Relaxed structures from a DFT study of a Si dangling bond (backed by two N and one O) near the interface of Si4O5N2 on Si(001)

They can include metastable forms and reference structures, such as a clean host or a free molecule. Learned potentials proposed many of the starting structures, and made any amorphous part.

A reaction's end (H8N22O55Si154), relaxed in r2SCAN:
239
Lattice="11.5491 0 0 0 11.5491 0 -0.5436 -0.5228 28.8671" pbc="T T T"
O 10.915 7.291 0.16
O 0.402 11.337 0.306
O 3.311 11.309 0.331
Si 10.308 11.405 0.507
Si 2.202 3.544 0.641
Si 9.303 3.834 0.572
O 5.148 6.01 0.592
Si 4.952 11.234 0.643
Si 4.57 7.52 0.658
Si 5.199 3.271 0.82
Si 9.473 7.435 1.005
Si 2.271 7.577 1.017
Si 1.852 11.339 1.126
Si 9.564 1.779 1.812
O 5.555 8.056 1.841
Si 5.47 5.222 2.037
Si 1.792 5.511 2.015
Si 9.551 9.567 1.962
Si 5.489 1.449 2.136
Si 1.841 1.82 2.228
Si 9.378 5.506 2.231
Si 5.533 9.645 2.298
Si 1.819 9.41 2.383
Si 7.585 1.714 3.264
Si 11.357 1.852 3.409
Si 11.405 5.548 3.426
Si 7.388 5.596 3.417
Si 7.617 9.642 3.394
Si 3.646 5.549 3.503
Si 11.338 9.446 3.515
Si 3.698 1.717 3.629
Si 3.687 9.553 3.746
Si 7.496 3.643 4.735
Si 7.497 7.6 4.707
Si 7.582 -0.073 4.819
Si 11.354 7.489 4.811
Si 11.362 11.442 4.781
Si 3.697 3.678 4.915
Si 11.378 3.695 4.859
Si 3.695 7.5 4.876
Si 3.639 11.441 5.051
Si 9.406 7.526 6.136
Si 9.476 -0.11 6.191
Si 1.744 3.678 6.237
Si 5.642 3.668 6.215
Si 9.413 3.696 6.162
Si 1.732 7.527 6.187
Si 5.637 7.55 6.185
Si 5.656 11.423 6.22
Si 1.665 11.431 6.253
Si 9.417 5.625 7.541
Si 1.705 9.471 7.533
Si 5.614 9.478 7.55
Si 9.443 9.475 7.507
Si 1.72 1.777 7.612
Si 5.623 1.764 7.593
Si 9.452 1.79 7.57
Si 1.741 5.624 7.578
Si 5.646 5.622 7.553
Si 3.676 1.753 8.92
Si 7.534 1.759 8.942
Si 3.694 5.633 8.915
Si 7.531 5.629 8.949
Si 11.351 5.631 8.926
Si 3.645 9.496 8.868
Si 7.536 9.49 8.906
Si 11.354 9.485 8.902
Si 11.361 1.78 8.959
Si -0.178 -0.161 10.311
Si 3.655 -0.167 10.282
Si 7.521 -0.159 10.317
Si -0.178 3.697 10.295
Si 3.68 3.678 10.26
Si 7.518 3.682 10.275
Si -0.177 7.588 10.271
Si 3.656 7.598 10.252
Si 7.529 7.585 10.277
Si 9.433 3.649 11.617
Si 1.767 3.663 11.636
Si 5.593 3.689 11.627
Si 9.459 7.611 11.627
Si 5.58 7.667 11.605
Si 1.76 -0.166 11.686
Si 5.561 -0.156 11.658
Si 9.452 -0.151 11.681
Si 1.744 7.565 11.654
Si 9.475 5.62 12.841
Si 5.533 5.703 12.842
Si 5.559 1.763 13.014
Si 1.752 5.594 12.961
Si 1.741 1.76 13.06
Si 9.438 1.766 13.055
Si 1.799 9.469 13.08
Si 5.61 9.53 13.108
Si 9.444 9.5 13.074
Si 7.509 5.783 14.039
Si -0.219 5.448 14.247
Si 3.693 5.683 14.305
Si -0.19 1.717 14.442
Si 7.475 1.733 14.38
Si 3.671 1.817 14.436
Si -0.159 9.429 14.399
Si 3.709 9.467 14.526
Si 7.55 9.635 14.512
Si 7.321 3.868 15.284
Si -0.133 7.373 15.526
Si 7.517 7.559 15.585
Si 3.612 3.817 15.74
Si -0.193 -0.228 15.813
Si 3.732 -0.094 15.819
Si -0.269 3.624 15.833
Si 3.728 7.482 15.873
Si 7.615 -0.004 16.056
Si 9.061 3.873 16.744
Si 5.62 4.453 16.803
Si 9.474 7.1 16.768
Si 1.677 6.892 16.927
Si 1.741 0.181 17.024
H 1.724 1.679 17.03
Si 5.773 6.807 16.95
Si 1.703 4.381 17.054
Si 5.577 -0.031 17.315
N 9.27 5.445 17.405
Si 9.669 -0.025 17.481
O 8.301 2.772 17.776
O 1.36 7.864 18.224
O 5.364 10.121 18.217
N 5.647 1.356 18.428
O 6.042 3.964 18.351
N 9.749 7.653 18.409
O 10.228 1.134 18.54
O 1.999 3.7 18.525
O 6.275 6.985 18.509
O 9.455 10.254 18.472
Si 6.901 2.606 18.607
Si 9.682 6.025 18.939
Si 1.839 -0.04 19.36
O 11.119 5.474 19.442
Si 9.37 8.95 19.425
N 3.554 -0.092 19.609
O 3.406 8.681 19.558
Si 4.422 9.952 19.556
Si 1.798 8.394 19.682
Si 4.534 1.334 19.794
N 1.04 1.503 19.944
Si 7.124 7.067 19.891
Si 10.865 1.335 20.037
Si 1.93 3.052 20.015
N 7.786 8.67 20.024
O 7.418 2.315 20.106
N 8.475 5.93 20.124
N 1.177 10.007 20.058
N 3.484 2.54 20.565
O 1.342 7.127 20.675
O 7.552 -0.301 20.816
Si 0.435 5.726 20.797
O 10.36 9.039 20.764
O 5.399 9.711 20.822
O 10.6 0.01 20.919
O 10.162 2.515 20.92
O 1.312 4.325 20.914
H 6.131 6.835 20.939
Si 7.003 9.748 21.081
Si 7.032 1.187 21.232
Si -0.112 10.205 21.184
N 5.358 1.171 21.335
Si 9.011 5.654 21.73
N 10.748 5.867 22.025
H 2.914 0.528 22.087
Si 3.866 1.636 22.086
O 8.612 4.165 22.227
Si 9.225 2.678 22.263
O 7.978 1.656 22.459
H 0.687 2.874 22.615
O 8.1 6.705 22.559
O 7.308 9.277 22.616
O 0.525 10.384 22.68
O 1.523 2.77 23.085
Si 7.23 7.821 23.326
O 5.644 7.426 23.376
O 10.151 2.445 23.566
O 4.086 1.984 23.667
Si 10.975 6.165 23.715
H 1.314 2.123 23.77
H 1.22 4.66 23.8
O 10.813 7.754 24.06
Si 1.011 10.895 24.168
H 7.067 4.395 24.318
N 0.873 5.472 24.309
O 3.233 8.095 24.345
O 2.514 -0.046 24.365
O 9.655 5.541 24.453
O 0.071 0.592 24.623
Si 4.709 7.506 24.695
Si 3.63 1.018 24.92
N 7.843 7.747 24.926
Si 10.46 1.673 24.953
N 0.885 9.494 25.135
N 7.115 4.949 25.163
Si 8.391 6.081 25.316
Si 10.913 8.754 25.338
O 4.603 6.019 25.375
O 9.802 9.922 25.423
O 4.916 0.209 25.463
O 9.197 0.911 25.605
Si 2.205 8.508 25.552
N 5.383 8.605 25.836
O 10.976 2.796 25.979
Si 1.355 5.555 25.963
Si 7.063 8.816 26.048
N 7.281 10.535 26.042
O 3.047 1.949 26.113
Si 5.739 5.136 26.163
O 1.815 7.084 26.225
Si 8.904 11.001 26.25
O 2.48 4.468 26.394
Si 5.946 -0.105 26.687
O 10.879 7.91 26.712
O 2.968 9.388 26.661
N 5.107 3.662 26.79
N 8.874 6.143 26.943
Si 3.41 3.282 27.002
N 0.014 5.256 27.015
Si 4.458 9.091 27.186
O 6.497 1.285 27.314
Si -0.391 3.62 27.354
O 6.297 6.02 27.418
Si 10.462 6.508 27.424
O 7.461 8.365 27.564
O 9.241 11.004 27.838
Si 6.086 2.746 27.928
N 5.117 10.514 27.911
Si 7.631 6.777 27.952
O 0.731 2.817 28.183
O 4.366 7.871 28.223
O 9.906 3.602 28.342
O 7.445 3.438 28.468
H 1.212 7.306 28.529
N 3.196 2.974 28.719

A reaction's end (H8N22O55Si154), relaxed in r2SCAN:
239
Lattice="11.5491 0 0 0 11.5491 0 -0.5436 -0.5228 28.8671" pbc="T T T"
O 10.914 7.272 0.147
O 0.399 11.329 0.282
O 3.307 11.298 0.302
Si 10.304 11.397 0.482
Si 2.22 3.522 0.625
Si 9.296 3.819 0.552
O 5.141 6 0.567
Si 4.574 7.515 0.628
Si 4.953 11.233 0.591
Si 5.204 3.253 0.779
Si 9.469 7.423 0.988
Si 2.276 7.565 0.996
Si 1.851 11.326 1.101
Si 9.568 1.767 1.796
O 5.562 8.049 1.811
Si 9.556 9.556 1.944
Si 5.469 5.204 2.006
Si 1.806 5.495 1.997
Si 5.494 1.437 2.106
Si 1.851 1.802 2.214
Si 9.374 5.491 2.213
Si 5.543 9.642 2.256
Si 1.823 9.399 2.361
Si 7.589 1.697 3.246
Si 11.363 1.837 3.394
Si 11.409 5.53 3.403
Si 7.385 5.579 3.398
Si 7.62 9.629 3.372
Si 3.656 5.534 3.487
Si 11.344 9.431 3.497
Si 3.71 1.7 3.612
Si 3.698 9.543 3.716
Si 7.5 3.626 4.72
Si 7.5 7.585 4.689
Si 11.385 3.68 4.844
Si 11.362 7.471 4.793
Si 11.37 11.425 4.767
Si 7.588 11.459 4.803
Si 3.707 3.662 4.9
Si 3.707 7.49 4.856
Si 3.652 11.423 5.034
Si 9.421 3.679 6.15
Si 9.413 7.507 6.121
Si 5.65 3.65 6.206
Si 1.753 3.661 6.224
Si 1.742 7.511 6.17
Si 5.646 7.534 6.174
Si 1.676 11.413 6.237
Si 5.665 11.403 6.21
Si 9.484 11.421 6.179
Si 5.657 5.605 7.545
Si 9.426 5.607 7.531
Si 1.715 9.453 7.521
Si 5.625 9.46 7.543
Si 9.452 9.455 7.497
Si 5.634 1.744 7.585
Si 1.731 1.758 7.601
Si 9.462 1.771 7.56
Si 1.752 5.607 7.567
Si 3.686 1.732 8.912
Si 7.545 1.739 8.937
Si 3.705 5.614 8.908
Si 7.543 5.61 8.945
Si 11.362 5.612 8.921
Si 3.655 9.477 8.861
Si 7.547 9.469 8.902
Si 11.365 9.464 8.895
Si 11.372 1.758 8.95
Si 3.668 7.58 10.247
Si -0.166 -0.182 10.307
Si 7.534 -0.18 10.316
Si -0.166 3.674 10.291
Si 3.693 3.657 10.253
Si 7.533 3.661 10.274
Si -0.165 7.569 10.27
Si 7.542 7.565 10.278
Si 3.667 11.361 10.277
Si 1.781 3.638 11.633
Si 9.448 3.622 11.621
Si 5.605 3.666 11.624
Si 5.59 7.647 11.605
Si 9.474 7.593 11.633
Si 1.773 -0.19 11.685
Si 5.573 -0.178 11.659
Si 9.466 -0.174 11.684
Si 1.759 7.544 11.654
Si 9.491 5.596 12.842
Si 5.54 5.68 12.838
Si 5.573 1.74 13.016
Si 1.766 5.568 12.96
Si 1.76 1.735 13.061
Si 9.456 1.737 13.066
Si 1.815 9.447 13.085
Si 5.625 9.509 13.114
Si 9.46 9.482 13.087
Si 7.518 5.762 14.03
Si -0.201 5.421 14.25
Si 3.703 5.653 14.31
Si 7.485 1.704 14.389
Si 3.688 1.793 14.444
Si -0.137 9.408 14.413
Si -0.164 1.686 14.451
Si 3.726 9.448 14.537
Si 7.561 9.617 14.528
Si 7.332 3.848 15.274
Si -0.115 7.345 15.532
Si 7.53 7.53 15.585
Si -0.147 -0.253 15.838
Si 3.762 -0.112 15.838
Si -0.25 3.596 15.839
Si 3.622 3.79 15.754
Si 3.74 7.455 15.874
Si 7.623 -0.022 16.088
Si 9.072 3.836 16.731
Si 5.637 4.417 16.808
Si 9.487 7.06 16.764
Si 5.784 6.772 16.944
Si 1.693 6.865 16.939
Si 1.789 0.166 17.066
H 1.759 1.664 17.062
Si 1.715 4.354 17.08
Si 5.578 -0.05 17.377
N 9.289 5.404 17.409
Si 9.703 -0.034 17.487
O 8.289 2.705 17.717
O 1.389 7.841 18.236
O 5.317 10.103 18.267
O 6.063 3.916 18.356
N 9.764 7.621 18.404
O 10.287 1.129 18.534
N 5.64 1.302 18.527
O 6.28 6.948 18.507
O 9.472 10.239 18.47
Si 6.917 2.551 18.605
O 2 3.691 18.565
Si 9.706 5.991 18.939
Si 1.875 -0.058 19.415
Si 9.376 8.925 19.408
O 11.142 5.44 19.453
O 3.41 8.652 19.622
Si 4.423 9.92 19.633
Si 1.798 8.373 19.701
N 3.564 -0.127 19.799
Si 4.543 1.282 19.945
Si 7.143 7.038 19.876
Si 10.917 1.336 20.036
N 1.099 1.487 19.984
N 7.79 8.644 20.006
O 7.55 2.29 20.065
Si 1.964 3.052 20.063
N 8.489 5.902 20.117
N 1.17 9.985 20.056
N 3.537 2.583 20.608
O 1.343 7.109 20.691
O 7.556 -0.329 20.789
Si 0.447 5.704 20.816
O 10.349 9.022 20.754
O 10.605 0.006 20.894
O 10.243 2.536 20.905
H 6.147 6.794 20.925
O 5.424 9.678 20.876
O 1.359 4.324 20.97
Si 7.032 9.719 21.085
Si 7.163 1.188 21.209
Si -0.128 10.189 21.169
N 5.496 1.323 21.402
Si 9.021 5.628 21.724
H 5.323 4.571 21.816
N 10.75 5.858 22.022
Si 4.475 2.516 22.11
O 8.645 4.134 22.213
Si 9.331 2.677 22.264
O 8.124 1.604 22.431
O 5.122 3.95 22.521
O 8.092 6.666 22.547
O 7.364 9.253 22.612
O 0.49 10.352 22.663
H 0.974 2.628 22.982
H 1.67 2.536 23.219
O 5.653 7.417 23.348
Si 7.245 7.798 23.319
O 3.894 1.971 23.52
O 10.228 2.46 23.577
H 1.208 4.677 23.744
Si 10.961 6.154 23.711
O 10.794 7.737 24.054
Si 1.001 10.867 24.137
O 2.517 -0.099 24.233
H 7.005 4.44 24.263
N 0.863 5.456 24.292
O 3.231 8.071 24.309
O 9.65 5.518 24.446
O 0.06 0.522 24.652
Si 4.711 7.494 24.666
Si 3.592 0.996 24.794
Si 10.501 1.651 24.949
N 7.845 7.727 24.917
N 7.107 4.934 25.141
N 0.884 9.463 25.105
O 4.917 0.229 25.339
Si 8.385 6.058 25.307
Si 10.908 8.741 25.331
O 4.598 6.014 25.355
O 9.793 9.902 25.423
Si 2.201 8.477 25.517
O 9.204 0.911 25.578
N 5.382 8.6 25.801
Si 1.354 5.526 25.947
O 3.052 1.915 26.029
O 11 2.765 25.99
Si 7.062 8.81 26.024
N 7.274 10.531 25.998
Si 5.731 5.125 26.14
O 1.822 7.053 26.198
Si 8.898 11.004 26.224
O 2.47 4.425 26.355
Si 5.918 -0.102 26.595
O 2.96 9.362 26.625
O 10.884 7.891 26.702
N 5.097 3.647 26.753
Si 3.406 3.234 26.947
N 8.871 6.127 26.932
N 0.015 5.238 27.001
Si 4.453 9.084 27.147
O 6.476 1.279 27.237
Si -0.387 3.603 27.352
O 6.294 6.002 27.401
Si 10.461 6.489 27.411
O 7.451 8.357 27.542
N 5.092 10.53 27.841
O 9.223 11.002 27.819
Si 6.086 2.729 27.881
Si 7.623 6.768 27.934
O 0.724 2.798 28.191
O 4.376 7.873 28.198
O 9.907 3.603 28.336
O 7.448 3.405 28.432
H 1.209 7.289 28.51
N 3.2 2.931 28.672

A reaction's end (H8N22O55Si154), relaxed in r2SCAN:
239
Lattice="11.5491 0 0 0 11.5491 0 -0.5436 -0.5228 28.8671" pbc="T T T"
O 10.913 7.296 0.153
O 0.401 11.336 0.306
O 3.31 11.309 0.333
Si 10.307 11.409 0.508
Si 2.196 3.544 0.636
Si 9.303 3.834 0.561
O 5.14 6.01 0.589
Si 4.951 11.232 0.647
Si 4.566 7.522 0.656
Si 5.188 3.271 0.816
Si 9.472 7.438 1.002
Si 2.268 7.579 1.019
Si 1.851 11.338 1.127
Si 9.564 1.783 1.81
O 5.553 8.054 1.84
Si 5.466 5.221 2.033
Si 1.792 5.511 2.014
Si 9.55 9.569 1.961
Si 5.486 1.451 2.135
Si 1.84 1.821 2.226
Si 9.384 5.505 2.224
Si 5.532 9.642 2.3
Si 1.817 9.411 2.386
Si 7.584 1.715 3.261
Si 11.356 1.854 3.409
Si 11.405 5.548 3.425
Si 7.39 5.593 3.408
Si 7.617 9.64 3.393
Si 3.645 5.549 3.502
Si 11.336 9.447 3.515
Si 3.697 1.718 3.629
Si 3.686 9.552 3.748
Si 7.496 3.643 4.732
Si 7.497 7.597 4.703
Si 7.581 -0.073 4.816
Si 11.353 7.489 4.81
Si 11.361 11.443 4.781
Si 3.696 3.678 4.915
Si 11.378 3.695 4.859
Si 3.694 7.499 4.876
Si 3.639 11.441 5.05
Si 9.405 7.524 6.135
Si 9.475 -0.11 6.191
Si 1.744 3.678 6.237
Si 5.642 3.667 6.214
Si 9.413 3.695 6.162
Si 1.731 7.526 6.187
Si 5.638 7.548 6.183
Si 5.656 11.422 6.22
Si 1.664 11.431 6.252
Si 9.417 5.624 7.541
Si 1.705 9.47 7.533
Si 5.615 9.477 7.548
Si 9.442 9.474 7.506
Si 1.72 1.777 7.612
Si 5.623 1.763 7.592
Si 9.452 1.789 7.57
Si 1.741 5.623 7.579
Si 5.646 5.621 7.552
Si 3.677 1.752 8.92
Si 7.534 1.758 8.942
Si 3.695 5.632 8.915
Si 7.531 5.628 8.949
Si 11.351 5.629 8.927
Si 3.645 9.495 8.867
Si 7.536 9.488 8.906
Si 11.354 9.483 8.902
Si 11.361 1.779 8.959
Si -0.178 -0.162 10.31
Si 3.656 -0.168 10.281
Si 7.521 -0.161 10.317
Si -0.178 3.695 10.295
Si 3.681 3.677 10.26
Si 7.519 3.681 10.276
Si -0.177 7.587 10.271
Si 3.657 7.597 10.252
Si 7.529 7.583 10.277
Si 9.433 3.647 11.618
Si 1.768 3.661 11.636
Si 5.594 3.688 11.628
Si 9.46 7.609 11.628
Si 5.581 7.665 11.606
Si 1.76 -0.168 11.686
Si 5.562 -0.157 11.659
Si 9.452 -0.153 11.681
Si 1.745 7.563 11.653
Si 9.477 5.618 12.842
Si 5.534 5.701 12.843
Si 5.559 1.761 13.014
Si 1.753 5.592 12.962
Si 1.742 1.759 13.06
Si 9.439 1.764 13.055
Si 1.8 9.466 13.08
Si 5.611 9.528 13.109
Si 9.445 9.498 13.074
Si 7.511 5.781 14.04
Si -0.217 5.444 14.248
Si 3.693 5.681 14.306
Si -0.189 1.714 14.443
Si 7.476 1.731 14.38
Si 3.671 1.816 14.436
Si -0.157 9.425 14.399
Si 3.71 9.466 14.528
Si 7.551 9.633 14.513
Si 7.323 3.866 15.285
Si -0.131 7.37 15.528
Si 7.519 7.557 15.587
Si 3.613 3.816 15.742
Si -0.19 -0.232 15.812
Si 3.732 -0.095 15.82
Si -0.266 3.621 15.836
Si 3.729 7.48 15.873
Si 7.616 -0.006 16.057
Si 9.063 3.87 16.746
Si 5.621 4.452 16.804
Si 9.475 7.097 16.771
Si 1.679 6.889 16.93
Si 1.742 0.181 17.026
H 1.723 1.679 17.028
Si 5.774 6.806 16.95
Si 1.705 4.377 17.061
Si 5.577 -0.031 17.316
N 9.271 5.441 17.408
Si 9.673 -0.03 17.479
O 8.303 2.769 17.778
O 1.362 7.865 18.224
O 5.365 10.122 18.218
N 5.648 1.356 18.429
O 6.044 3.963 18.352
N 9.75 7.649 18.411
O 10.237 1.129 18.533
O 2.003 3.695 18.531
O 6.276 6.983 18.509
O 9.455 10.25 18.47
Si 6.902 2.605 18.609
Si 9.682 6.021 18.942
Si 1.841 -0.038 19.363
O 11.119 5.47 19.444
Si 9.371 8.948 19.426
N 3.555 -0.091 19.613
O 3.407 8.682 19.56
Si 4.423 9.953 19.557
Si 1.798 8.394 19.683
Si 4.535 1.334 19.797
N 1.043 1.502 19.95
Si 7.125 7.065 19.891
Si 10.869 1.334 20.033
Si 1.93 3.054 20.027
N 7.788 8.667 20.025
O 7.415 2.317 20.109
N 8.474 5.926 20.126
N 1.177 10.007 20.057
N 3.486 2.539 20.575
O 1.342 7.128 20.675
O 7.556 -0.302 20.818
Si 0.437 5.725 20.799
O 10.361 9.041 20.764
O 5.401 9.711 20.823
O 10.6 0.011 20.917
O 10.154 2.516 20.901
O 1.318 4.33 20.918
H 6.13 6.835 20.94
Si 7.006 9.747 21.08
Si 7.037 1.185 21.235
Si -0.111 10.207 21.184
N 5.362 1.165 21.337
Si 9.012 5.652 21.731
N 10.747 5.877 22.023
H 2.906 0.535 22.096
Si 3.874 1.63 22.088
O 8.627 4.162 22.237
Si 9.238 2.673 22.255
O 7.988 1.655 22.46
O 8.095 6.697 22.562
O 7.31 9.275 22.615
O 0.529 10.387 22.677
H 0.613 2.755 22.99
O 1.546 2.857 23.223
Si 7.229 7.819 23.326
O 5.642 7.428 23.377
O 10.187 2.42 23.544
O 4.099 1.976 23.669
Si 10.966 6.191 23.71
H 1.264 4.761 23.751
O 10.78 7.779 24.041
H 1.588 2.567 24.142
Si 1.017 10.892 24.166
H 7.067 4.396 24.316
N 0.871 5.52 24.309
O 2.526 -0.066 24.367
O 3.23 8.091 24.35
O 9.659 5.551 24.458
O 0.061 0.557 24.653
Si 4.709 7.507 24.697
Si 3.631 1.006 24.915
Si 10.471 1.657 24.949
N 7.839 7.749 24.927
N 0.885 9.485 25.128
N 7.115 4.948 25.162
Si 8.389 6.084 25.315
Si 10.906 8.762 25.33
O 4.603 6.018 25.373
O 9.798 9.929 25.432
O 4.915 0.215 25.479
O 9.191 0.924 25.606
Si 2.204 8.508 25.558
N 5.381 8.608 25.837
O 11 2.796 25.956
Si 1.352 5.569 25.963
Si 7.062 8.819 26.049
N 7.28 10.54 26.047
O 3.026 1.961 26.084
Si 5.738 5.135 26.161
O 1.83 7.088 26.251
Si 8.902 11.012 26.253
O 2.47 4.464 26.374
Si 5.948 -0.103 26.698
O 10.878 7.903 26.695
O 2.969 9.398 26.66
N 5.101 3.66 26.784
N 8.869 6.142 26.943
Si 3.403 3.284 26.991
N 0.01 5.256 27.009
Si 4.457 9.094 27.187
O 6.5 1.287 27.323
Si -0.394 3.618 27.339
O 6.293 6.018 27.418
Si 10.457 6.508 27.418
O 7.458 8.365 27.565
O 9.239 11.017 27.841
Si 6.08 2.748 27.93
N 5.119 10.514 27.917
Si 7.626 6.777 27.952
O 0.72 2.818 28.182
O 4.362 7.873 28.222
O 9.886 3.584 28.305
O 7.43 3.448 28.479
H 1.205 7.31 28.533
N 3.188 2.971 28.707

A reaction's end (H8N22O55Si154), relaxed in r2SCAN:
239
Lattice="11.5491 0 0 0 11.5491 0 -0.5436 -0.5228 28.8671" pbc="T T T"
O 10.899 7.268 0.168
O 0.39 11.347 0.299
O 3.3 11.326 0.33
Si 10.295 11.413 0.499
Si 9.288 3.832 0.577
O 5.143 6.014 0.597
Si 4.941 11.246 0.634
Si 2.187 3.548 0.655
Si 4.566 7.525 0.661
Si 5.186 3.272 0.831
Si 9.456 7.437 1.006
Si 2.265 7.583 1.018
Si 1.839 11.348 1.122
Si 9.553 1.78 1.815
O 5.539 8.06 1.856
Si 5.463 5.225 2.042
Si 1.784 5.519 2.021
Si 9.545 9.573 1.956
Si 5.48 1.449 2.142
Si 1.829 1.822 2.236
Si 9.368 5.508 2.233
Si 5.526 9.655 2.292
Si 1.812 9.419 2.379
Si 7.577 1.716 3.267
Si 11.345 1.856 3.413
Si 7.38 5.597 3.42
Si 11.396 5.555 3.427
Si 7.611 9.648 3.388
Si 3.64 5.555 3.506
Si 11.331 9.452 3.511
Si 3.689 1.72 3.633
Si 3.68 9.565 3.742
Si 7.49 3.645 4.737
Si 7.491 7.606 4.703
Si 7.576 -0.071 4.819
Si 11.348 7.496 4.81
Si 11.355 11.445 4.782
Si 3.692 3.683 4.916
Si 11.371 3.701 4.859
Si 3.691 7.51 4.872
Si 3.634 11.446 5.054
Si 9.4 7.532 6.134
Si 9.471 -0.107 6.192
Si 1.739 3.682 6.236
Si 5.636 3.671 6.216
Si 9.408 3.7 6.163
Si 1.729 7.534 6.184
Si 5.633 7.556 6.182
Si 5.651 11.425 6.221
Si 1.659 -0.114 6.254
Si 5.643 5.628 7.549
Si 9.413 5.631 7.538
Si 1.703 9.475 7.533
Si 5.612 9.481 7.55
Si 9.439 9.478 7.507
Si 1.718 1.782 7.612
Si 5.62 1.767 7.592
Si 9.45 1.794 7.569
Si 1.74 5.63 7.574
Si 3.675 1.757 8.919
Si 7.532 1.764 8.941
Si 3.693 5.638 8.911
Si 7.528 5.635 8.945
Si 11.35 5.637 8.921
Si 3.644 9.499 8.868
Si 7.534 9.493 8.906
Si 11.352 9.488 8.901
Si 11.36 1.784 8.957
Si -0.177 -0.157 10.307
Si 3.657 -0.163 10.28
Si 7.521 -0.155 10.315
Si -0.177 3.704 10.288
Si 3.682 3.684 10.256
Si 7.518 3.688 10.272
Si -0.176 7.591 10.268
Si 3.658 7.601 10.25
Si 7.529 7.587 10.276
Si 1.768 3.669 11.63
Si 5.595 3.695 11.625
Si 9.435 3.655 11.609
Si 9.461 7.613 11.623
Si 5.581 7.669 11.605
Si 1.761 -0.163 11.682
Si 5.563 -0.152 11.658
Si 9.454 -0.147 11.677
Si 1.745 7.568 11.65
Si 9.479 5.622 12.838
Si 5.537 5.706 12.845
Si 5.561 1.769 13.011
Si 9.445 1.774 13.044
Si 1.755 5.596 12.959
Si 1.743 1.766 13.051
Si 1.803 9.471 13.075
Si 5.614 9.532 13.106
Si 9.447 9.502 13.066
Si 7.516 5.787 14.041
Si -0.214 5.447 14.244
Si 3.694 5.688 14.306
Si -0.185 1.72 14.434
Si 7.485 1.742 14.367
Si 3.67 1.825 14.429
Si -0.155 9.432 14.39
Si 3.713 9.473 14.523
Si 7.557 9.636 14.507
Si 7.334 3.871 15.285
Si -0.128 7.376 15.516
Si 7.531 7.562 15.589
Si 3.616 3.821 15.739
Si -0.188 -0.225 15.802
Si 3.725 -0.085 15.81
Si -0.258 3.623 15.832
Si 3.733 7.489 15.872
Si 7.63 0.005 16.035
Si 9.075 3.871 16.745
Si 5.627 4.455 16.798
Si 9.49 7.096 16.772
Si 5.781 6.81 16.944
Si 1.678 6.897 16.92
Si 1.737 0.176 17.027
H 1.725 1.677 17.035
Si 1.71 4.391 17.057
Si 5.593 -0.019 17.274
N 9.294 5.44 17.408
Si 9.679 -0.033 17.471
O 8.318 2.779 17.787
O 5.42 10.102 18.139
O 1.339 7.855 18.222
O 6.048 3.966 18.346
N 5.676 1.354 18.414
N 9.78 7.641 18.412
O 10.226 1.116 18.538
O 2.011 3.747 18.545
O 6.287 6.984 18.503
O 9.47 10.238 18.453
Si 6.913 2.613 18.605
Si 9.708 6.014 18.944
Si 1.859 -0.039 19.369
Si 9.397 8.944 19.419
N 3.594 -0.101 19.479
O 11.14 5.452 19.457
O 3.423 8.676 19.467
Si 4.449 9.94 19.452
Si 1.816 8.387 19.667
Si 4.55 1.314 19.763
N 1.043 1.52 19.9
Si 7.144 7.064 19.88
Si 10.877 1.333 20.029
Si 1.928 3.054 20.014
N 7.812 8.664 20.014
O 7.395 2.329 20.116
N 8.49 5.925 20.12
N 1.213 9.999 20.075
N 3.488 2.521 20.558
O 1.373 7.114 20.671
O 5.413 9.71 20.738
O 7.564 -0.302 20.812
Si 0.454 5.714 20.814
O 10.383 9.041 20.757
O 10.647 0.011 20.928
O 10.143 2.504 20.889
H 6.147 6.84 20.928
O 1.335 4.308 20.968
Si 7.011 9.743 21.05
Si 7.043 1.184 21.234
Si -0.084 10.197 21.197
N 5.359 1.132 21.336
Si 9.014 5.65 21.729
O 2.723 0.442 21.956
Si 3.871 1.608 22.044
N 10.753 5.879 22.028
H 3.612 9.338 22.073
O 8.629 4.159 22.224
Si 9.251 2.672 22.257
H 2.933 -0.397 22.375
H 2.95 9.187 22.373
O 7.99 1.657 22.456
O 8.082 6.691 22.555
O 7.264 9.26 22.592
O 0.517 10.321 22.715
Si 7.201 7.807 23.315
O 5.61 7.418 23.381
O 3.927 1.989 23.627
O 10.173 2.442 23.557
H 1.263 4.742 23.743
Si 10.954 6.161 23.721
O 10.786 7.743 24.078
Si 0.984 10.87 24.204
H 7.062 4.371 24.333
N 0.854 5.465 24.322
O 3.199 8.054 24.399
O 2.509 -0.129 24.459
O 9.637 5.531 24.455
O 0.048 0.553 24.64
Si 4.691 7.494 24.715
Si 3.572 1.02 24.931
Si 10.473 1.667 24.938
N 7.816 7.742 24.917
N 7.1 4.941 25.167
N 0.858 9.469 25.172
Si 8.372 6.078 25.315
O 4.917 0.271 25.431
O 4.591 6.006 25.389
Si 10.883 8.741 25.358
O 9.773 9.909 25.434
O 9.192 0.917 25.589
Si 2.173 8.486 25.6
N 5.365 8.614 25.833
O 10.984 2.778 25.981
Si 1.333 5.537 25.981
Si 7.048 8.824 26.038
N 7.262 10.546 26.029
O 3.021 1.952 26.13
Si 5.729 5.127 26.174
Si 8.888 11.015 26.242
O 1.783 7.062 26.267
O 2.467 4.462 26.403
Si 5.929 -0.086 26.666
O 10.852 7.9 26.732
O 2.945 9.365 26.7
N 5.092 3.656 26.799
N 8.853 6.14 26.942
Si 3.396 3.28 27.02
N -0.014 5.238 27.015
Si 4.45 9.095 27.192
O 6.492 1.29 27.315
Si -0.409 3.6 27.355
O 6.283 6.02 27.422
Si 10.44 6.491 27.431
O 7.448 8.37 27.553
O 9.221 11.018 27.833
Si 6.072 2.743 27.938
N 5.096 10.535 27.892
Si 7.615 6.784 27.95
O 0.715 2.816 28.2
O 4.39 7.878 28.236
O 9.879 3.578 28.33
O 7.421 3.445 28.487
H 1.19 7.308 28.536
N 3.182 2.976 28.733
